Relaxed point defects in TlSrVO4 (P212121)

Each is one defect in a periodic cell, named by the atoms that it adds and removes. Nearby atoms may have rearranged, and its site needn't be the most stable one. Unless it was free, the lattice is the bulk crystal's, which may come from another functional.

Tl in place of one O atom (O31Sr8Tl9V8, charge -3), loosely relaxed in r2SCAN:
56
Lattice="5.8633 -7.5717 0 -5.8633 -7.5717 0 0 0 -10.0103" pbc="T T T"
O -0.426 -13.231 -9.415
O -0.402 -5.564 -9.441
V -0.098 -7.263 -9.315
V -0.092 -14.895 -9.227
O -2.868 -10.982 -9.23
O 2.911 -10.973 -9.226
Tl -0.09 -3.079 -9.224
Tl -0.078 -10.628 -9.024
O -1.487 -7.906 -8.524
O 1.349 -7.658 -8.455
O 4.409 -7.954 -8.375
O -4.45 -7.621 -8.416
Sr 2.985 -5.763 -8.021
Sr -2.754 -5.705 -7.986
Sr 2.948 -9.552 -7.091
Sr -3.09 -9.494 -7.103
O 1.528 -4.074 -6.75
O -1.351 -3.837 -6.709
O -1.486 -12.013 -6.601
O 1.666 -11.935 -6.599
Tl -0.021 -9.131 -6.099
V 0.075 -11.624 -5.866
Tl 0.138 -14.559 -5.812
O -3.039 -7.209 -5.839
O 2.908 -7.189 -5.811
V 0.133 -3.594 -5.817
Tl 0.027 -6.449 -5.654
O 0.374 -1.877 -5.736
O 3.447 -9.484 -4.372
O -2.613 -9.468 -4.286
Tl 3.111 -4.503 -4.306
Tl -2.925 -4.404 -4.272
V -2.854 -7.774 -4.196
V 2.995 -7.821 -4.213
O 0.043 -11.852 -4.103
O 0.086 -4 -4.108
O -4.36 -7.408 -3.374
O 1.53 -7.491 -3.33
O 4.322 -7.18 -3.289
O -1.528 -7.148 -3.251
Sr -0.12 -1.811 -3.003
Sr -0.202 -9.505 -2.915
Sr 0.127 -5.586 -2.105
Sr 0.135 -13.21 -2.041
O -1.572 -11.291 -1.706
O 1.533 -10.91 -1.724
O -1.489 -3.635 -1.595
O 1.455 -3.314 -1.592
Tl -3.03 -8.196 -0.86
Tl 2.775 -8.208 -0.886
O 0.022 -7.899 -0.904
V -3.011 -3.995 -0.845
V 2.836 -4.01 -0.834
O 0.012 -0.38 -0.824
O -3.327 -5.685 -0.73
O 2.475 -5.691 -0.701

Tl in place of one O atom (O31Sr8Tl9V8, charge +2, atomic moments summing to 0.8 μB), loosely relaxed in r2SCAN:
56
Lattice="5.8633 -7.5717 0 -5.8633 -7.5717 0 0 0 -10.0103" pbc="T T T"
O -0.364 -13.175 -9.476
Tl -0.08 -10.752 -9.293
O -0.341 -5.695 -9.266
Tl -0.11 -3.108 -9.341
V -0.074 -14.839 -9.244
O -2.965 -10.991 -9.233
O 2.99 -10.991 -9.223
V -0.078 -7.376 -9.151
O 4.408 -7.853 -8.406
O -4.472 -7.576 -8.377
O 1.372 -7.779 -8.299
O -1.424 -8.034 -8.248
Sr -2.775 -5.699 -7.979
Sr 2.97 -5.72 -8.006
Sr -3.3 -9.474 -7.219
Sr 3.13 -9.497 -7.125
O -1.446 -11.629 -6.715
O 1.524 -11.623 -6.735
O 1.438 -4.114 -6.653
O -1.402 -3.991 -6.615
Tl -0.115 -8.997 -6.376
V 0.047 -11.778 -5.885
V 0.052 -3.492 -5.858
O 0.21 -1.79 -5.904
Tl 0.129 -14.602 -5.754
O 2.904 -7.167 -5.813
O -2.936 -7.119 -5.829
Tl 0.237 -6.342 -5.363
O -2.36 -9.467 -4.578
O 3.26 -9.491 -4.445
V -2.793 -7.816 -4.269
O 0.055 -11.652 -4.176
V 2.995 -7.812 -4.223
Tl -2.858 -4.413 -4.168
Tl 3.016 -4.347 -4.159
O 0.048 -4.021 -4.201
O -4.309 -7.638 -3.448
O 1.484 -7.502 -3.406
O -1.478 -7.166 -3.358
O 4.372 -7.212 -3.378
Sr -0.193 -1.865 -2.893
Sr -0.162 -9.467 -2.801
Sr 0.138 -13.239 -2.085
Sr 0.111 -5.662 -1.94
O -1.541 -11.3 -1.655
O 1.464 -3.402 -1.656
O 1.48 -10.975 -1.631
O -1.503 -3.7 -1.631
Tl -3.084 -8.215 -0.878
Tl 2.841 -8.223 -0.823
O -0.002 -7.956 -0.755
V -3 -4.032 -0.816
V 2.83 -4.041 -0.824
O 0.041 -0.37 -0.819
O -3.276 -5.713 -0.675
O 2.496 -5.717 -0.655

Tl in place of one O atom (O31Sr8Tl9V8, charge -2, atomic moments summing to 1.2 μB), loosely relaxed in r2SCAN:
56
Lattice="5.8633 -7.5717 0 -5.8633 -7.5717 0 0 0 -10.0103" pbc="T T T"
O -0.45 -13.193 -9.465
O -0.317 -5.597 -9.37
V -0.098 -7.305 -9.258
Tl -0.111 -3.091 -9.272
V -0.131 -14.856 -9.249
O -2.885 -10.986 -9.205
O 2.969 -10.948 -9.218
Tl -0.139 -10.675 -9.112
O -1.522 -7.913 -8.505
O 4.372 -7.912 -8.391
O 1.312 -7.764 -8.352
O -4.505 -7.563 -8.421
Sr 2.916 -5.76 -8
Sr -2.767 -5.688 -7.977
Sr -3.263 -9.401 -7.173
Sr 2.973 -9.516 -7.061
O 1.531 -4.067 -6.687
O -1.347 -3.869 -6.689
O 1.708 -11.733 -6.628
O -1.486 -12.103 -6.54
Tl -0.172 -9.189 -6.145
V 0.105 -11.748 -5.9
O -3.042 -7.154 -5.908
Tl 0.177 -14.577 -5.754
O 2.841 -7.212 -5.811
V 0.12 -3.599 -5.799
O 0.322 -1.874 -5.737
Tl 0.015 -6.447 -5.584
O -2.304 -9.475 -4.637
O 3.304 -9.486 -4.358
V -2.797 -7.781 -4.254
Tl -2.928 -4.47 -4.253
Tl 3.138 -4.405 -4.312
V 2.974 -7.806 -4.204
O 0.11 -11.793 -4.092
O 0.063 -3.989 -4.099
O -4.333 -7.486 -3.374
O 4.345 -7.178 -3.358
O 1.524 -7.49 -3.314
O -1.447 -7.202 -3.256
Sr -0.151 -1.809 -2.978
Sr -0.153 -9.5 -2.907
Sr 0.147 -13.22 -2.089
Sr 0.151 -5.616 -2.074
O -1.544 -11.25 -1.653
O 1.542 -10.911 -1.67
O -1.47 -3.656 -1.579
O 1.472 -3.314 -1.59
Tl -3.029 -8.161 -0.939
Tl 2.779 -8.22 -0.842
O 0.048 -7.924 -0.85
V -2.988 -3.994 -0.819
V 2.846 -4.002 -0.816
O -0.02 -0.377 -0.828
O -3.303 -5.678 -0.684
O 2.495 -5.683 -0.692

Tl in place of one Sr atom (O32Sr7Tl9V8, charge +1), loosely relaxed in r2SCAN:
56
Lattice="5.8633 -7.5717 0 -5.8633 -7.5717 0 0 0 -10.0103" pbc="T T T"
O -2.883 -11.005 -9.294
O 2.869 -10.994 -9.296
O -0.27 -5.652 -9.261
V -0.109 -14.763 -9.189
Tl -0.106 -10.727 -9.241
V -0.074 -7.349 -9.184
Tl -0.106 -3.122 -9.217
O -0.432 -13.138 -8.87
O 4.4 -8.024 -8.535
O -1.467 -7.947 -8.363
O -4.485 -7.676 -8.446
O 1.414 -7.748 -8.39
Sr -2.754 -5.68 -7.908
Sr 2.992 -5.687 -7.92
Sr 2.782 -9.471 -7.075
Sr -3.08 -9.447 -7.077
O 1.405 -11.684 -6.7
O 1.43 -4.089 -6.713
O -1.396 -3.78 -6.715
O -1.429 -11.337 -6.632
Tl 0.103 -14.45 -5.859
V 0.061 -11.1 -5.805
O -2.928 -7.208 -5.787
O 2.927 -7.207 -5.81
Tl 0.103 -6.906 -5.759
V 0.074 -3.486 -5.841
O 0.392 -1.815 -5.619
O 0.375 -9.437 -5.545
O 3.357 -9.447 -4.294
O -0.055 -11.798 -4.206
O -2.632 -9.435 -4.199
V 3.032 -7.773 -4.186
V -2.879 -7.744 -4.15
Tl -2.798 -4.396 -4.219
Tl 2.963 -4.406 -4.238
O -0.027 -4.14 -4.248
O 1.531 -7.476 -3.385
O -4.394 -7.295 -3.363
O -1.476 -7.145 -3.374
O 4.428 -7.108 -3.379
Sr -0.089 -1.848 -2.962
Sr -0.15 -9.467 -2.918
Tl 0.052 -13.239 -2.37
Sr 0.105 -5.675 -2.032
O 1.394 -11.483 -1.756
O -1.441 -11.593 -1.692
O -1.555 -3.708 -1.682
O 1.563 -3.509 -1.737
O -0.006 -14.982 -0.937
Tl 2.819 -8.294 -0.764
O -0.03 -7.938 -0.804
V -2.979 -4.185 -0.824
V 2.878 -4.16 -0.838
Tl -3.071 -8.285 -0.723
O 2.496 -5.795 -0.56
O -2.915 -5.835 -0.482

Tl in place of one Sr atom (O64Sr15Tl17V16, charge -1), loosely relaxed in r2SCAN:
112
Lattice="0 7.5717 -10.0103 0 7.5717 10.0103 11.7267 7.5717 0" pbc="T T T"
V 11.634 15.35 -9.2
O 1.403 7.489 -8.375
O 10.281 14.716 -8.351
Sr 3.054 9.457 -7.98
Sr 8.635 13.207 -7.1
O 7.291 10.95 -6.675
O 1.461 10.976 -6.708
O 4.436 11.244 -6.671
O 2.916 7.977 -5.823
V 5.919 11.568 -5.839
O 8.755 15.506 -5.847
O 0.378 5.695 -5.678
Tl 0.124 8.229 -5.723
O 6.198 13.253 -5.685
O 9.068 13.144 -4.456
O 3.293 13.217 -4.377
Tl 8.893 10.658 -4.256
V 8.819 14.83 -4.257
O 11.714 18.677 -4.298
V 3.061 7.279 -4.247
Tl 2.94 10.683 -4.181
O 5.837 10.943 -4.232
O 11.712 10.962 -4.241
O 1.566 7.422 -3.423
O 7.393 7.613 -3.368
O 7.356 15.196 -3.397
O 10.205 15.367 -3.423
O 4.371 7.941 -3.342
Sr 5.719 13.248 -2.98
Sr 11.546 13.227 -2.957
Sr 0.135 1.892 -2.064
Tl 0.101 9.457 -2.069
Sr 5.988 9.471 -2.066
Sr 6.003 17.04 -2.081
O 1.473 4.177 -1.71
O 10.199 11.408 -1.661
O 7.356 11.746 -1.711
O 1.611 11.898 -1.658
O 4.412 11.464 -1.634
O 10.096 19.219 -1.634
V 2.826 3.563 -0.844
Tl 8.679 6.916 -0.807
Tl 2.742 6.991 -0.835
O 5.859 7.182 -0.803
V 8.698 11.114 -0.845
V 2.917 11.184 -0.803
Tl 2.821 14.501 -0.796
Tl 8.708 14.525 -0.827
O 5.869 14.75 -0.8
V 8.654 18.735 -0.825
O 8.374 9.44 -0.672
O 11.689 14.628 -0.701
O 8.429 17.035 -0.735
O 2.642 9.512 -0.581
O 11.299 9.45 0.635
O 5.51 9.497 0.642
O 5.467 17.066 0.609
Tl 11.617 19.5 0.691
O 2.935 4.204 0.757
Tl 5.719 4.453 0.766
V 5.782 7.814 0.803
O 8.785 11.742 0.761
O 3.026 11.818 0.804
Tl 5.778 12.027 0.786
Tl 11.599 12.005 0.754
V 5.78 15.391 0.8
O 11.257 17 0.785
O 8.72 19.297 0.806
V 11.62 15.33 0.878
O 7.273 7.479 1.619
O 7.274 15.091 1.625
O 4.422 7.214 1.67
O 1.419 7.492 1.663
O 10.282 14.68 1.742
O 4.429 14.777 1.673
Sr 8.939 9.433 2.024
Sr 3.082 9.467 2.029
Sr 8.938 17.01 2.042
Sr 2.814 5.676 2.928
Sr 2.796 13.238 2.918
Sr 8.635 13.216 2.942
O 7.319 10.931 3.317
O 1.45 10.98 3.308
O 4.479 11.266 3.349
O 10.313 11.289 3.304
O 10.317 18.843 3.339
V 0.089 4.084 4.094
O 0.419 5.761 4.208
O 2.943 7.971 4.209
Tl 0.121 8.246 4.187
Tl 5.964 8.222 4.186
V 0.08 11.591 4.16
V 5.972 11.569 4.172
O 8.774 15.533 4.215
Tl 5.99 15.783 4.203
O 6.315 13.243 4.326
O 3.464 13.196 5.523
O 9.208 13.214 5.617
Tl 3.055 10.705 5.749
V 3.013 7.328 5.811
Tl 9.023 10.67 5.805
O 5.876 10.941 5.779
V 8.886 14.883 5.813
O 1.524 7.657 6.635
O 4.374 7.937 6.67
O 10.239 15.503 6.681
Sr 5.723 13.252 7.036
Sr 11.615 13.266 7.048
O 4.313 11.418 8.328
O 7.254 11.749 8.372
O 0.012 7.16 9.21
O 2.497 9.463 9.359
